Relaxed structures from a DFT study of Hf on Si's site in Si3N4 (P63/m)

They can include metastable forms and reference structures, such as a clean host or a free molecule. Learned potentials proposed many of the starting structures, and made any amorphous part.

A periodic cell (HfN96Si71, charge -1, net moment 1 μB), relaxed in r2SCAN:
168
Lattice="0 -13.173 0 11.4081 -6.5865 0 -3.8027 6.5865 11.6245" pbc="T T T"
N 8.618 -15.364 0.729
N 3.83 -15.1 0.724
Si 5.43 -14.609 0.73
Si 10.016 -14.341 0.731
Si 2.408 -14.227 0.724
N 5.312 -12.885 0.735
N 1.382 -11.177 0.719
N 8.941 -11.219 0.737
Si -0.22 -10.514 0.714
Si 7.383 -10.476 0.743
N -0.02 -8.805 0.724
N 7.61 -8.766 0.735
N 4.815 -8.738 0.729
Si 1.577 -8.141 0.728
Si 9.202 -8.097 0.727
Si 6.226 -7.722 0.73
N 1.39 -6.433 0.731
N 8.999 -6.378 0.721
N 5.216 -4.681 0.73
Hf 3.298 -3.875 0.73
N 1.106 -2.25 0.728
N 10.392 -17.612 2.161
Si 7.809 -15.85 2.185
N 6.239 -15.119 2.183
N 9.974 -13.39 2.18
N 2.328 -13.338 2.202
Si 5.2 -11.983 2.19
Si 9.783 -11.666 2.184
Si 2.21 -11.618 2.181
N 3.807 -10.961 2.179
N 6.58 -10.946 2.205
Si 4.012 -9.243 2.185
N 2.416 -8.572 2.19
N 10.054 -8.54 2.171
N 6.209 -6.796 2.2
Si 1.339 -5.434 2.178
Si 8.974 -5.433 2.176
Si 6.006 -5.069 2.185
N -0.056 -4.4 2.188
N 7.605 -4.388 2.2
Si 0.218 -2.704 2.184
N 2.673 -4.485 2.53
N 8.622 -15.354 3.637
Si 5.39 -14.689 3.632
Si 10.025 -14.334 3.634
N 5.213 -12.959 3.629
N 1.382 -11.176 3.632
N 8.963 -11.212 3.643
Si -0.216 -10.511 3.605
N -0.018 -8.804 3.62
N 4.823 -8.751 3.64
N 7.618 -8.774 3.65
Si 1.568 -8.116 3.642
Si 9.21 -8.102 3.63
Si 6.232 -7.737 3.646
N 9.009 -6.384 3.627
N 1.008 -2.17 3.638
Si 2.411 -1.155 3.631
Si 7.396 -10.483 3.652
N 1.312 -6.423 3.662
N 5.201 -4.605 3.672
N 3.798 -2.196 3.66
Si 3.603 -3.926 3.773
N -1.015 2.154 5.043
Si 5.186 -12.017 5.085
Si 2.221 -11.651 5.073
N 3.81 -10.975 5.076
N 6.583 -10.992 5.095
Si 4.01 -9.256 5.088
N 2.425 -8.559 5.092
N -1.423 -6.796 5.086
N 6.201 -6.792 5.103
Si 1.38 -5.447 5.092
Si 8.987 -5.44 5.082
Si -1.589 -5.071 5.084
Si 6.027 -5.066 5.112
N 0.001 -4.393 5.092
N 7.616 -4.391 5.105
Si 0.211 -2.679 5.089
Si 7.816 -2.676 5.088
N -1.375 -1.975 5.085
N 6.231 -1.967 5.087
N 2.395 -0.205 5.084
N 2.79 -4.435 5.204
N 8.623 -15.349 6.54
N 5.212 -12.972 6.534
N 1.392 -11.197 6.517
N 8.982 -11.202 6.534
Si -0.2 -10.508 6.472
Si 7.397 -10.502 6.543
N -0.001 -8.788 6.515
N 4.818 -8.761 6.542
N 7.602 -8.788 6.549
Si 1.589 -8.106 6.544
Si 9.193 -8.11 6.537
Si -1.382 -7.745 6.536
N 9.002 -6.392 6.528
N 1.016 -2.17 6.541
Si 5.396 -1.524 6.542
Si 2.424 -1.158 6.536
Si 6.222 -7.743 6.551
N 1.394 -6.387 6.562
N 5.195 -4.61 6.571
Si 3.603 -3.92 6.608
N 3.806 -2.201 6.559
N -1.01 2.15 7.878
Si 5.184 -12.022 7.985
N 3.812 -10.977 7.973
N 6.589 -11.013 7.987
Si 4.01 -9.26 7.994
N 2.426 -8.553 7.999
N -1.415 -6.79 7.986
N 6.184 -6.797 8.002
Si 1.378 -5.432 8.007
Si -1.59 -5.064 7.985
Si 6.025 -5.071 8.017
N 0.001 -4.388 7.995
N 2.779 -4.409 8.039
N 7.614 -4.395 8.005
Si 0.207 -2.67 7.993
Si 7.82 -2.682 7.993
N -1.381 -1.977 7.989
N 6.237 -1.971 7.993
N 2.403 -0.206 7.983
Si -2.418 1.137 7.995
Si 2.223 1.519 7.975
Si -0.2 2.662 9.308
Si 7.386 -10.51 9.439
N -0.005 -8.781 9.416
N 4.819 -8.769 9.445
N 7.586 -8.804 9.45
Si -1.392 -7.739 9.441
N -2.426 -4.592 9.427
N 1.019 -2.163 9.441
N 3.818 -2.187 9.448
Si -2.235 -1.531 9.439
Si 5.41 -1.515 9.449
Si 2.431 -1.152 9.44
N -2.487 0.162 9.425
N 5.211 0.205 9.438
N 1.397 1.982 9.414
N -2.793 4.416 9.443
Si 1.586 -8.101 9.454
Si 6.221 -7.748 9.452
N 1.403 -6.372 9.465
N 5.165 -4.624 9.457
Si 3.597 -3.897 9.468
N -1.129 2.104 10.553
Si 5.171 -12.019 10.891
N 3.802 -10.975 10.879
N 6.589 -11.024 10.889
Si 4.006 -9.263 10.898
N 2.436 -8.532 10.902
N -1.476 -6.75 10.87
N 6.172 -6.804 10.908
Si 1.396 -5.397 10.902
Si 5.983 -5.08 10.914
Si -1.595 -5.03 10.881
N 0.003 -4.374 10.896
N 2.776 -4.36 10.907
N 7.551 -4.4 10.904
Si 0.209 -2.656 10.897
Si 7.825 -2.704 10.897
N -1.388 -1.987 10.891
N 6.253 -1.952 10.908
N 2.407 -0.21 10.885
Si -2.462 1.153 10.909
Si 2.203 1.518 10.901
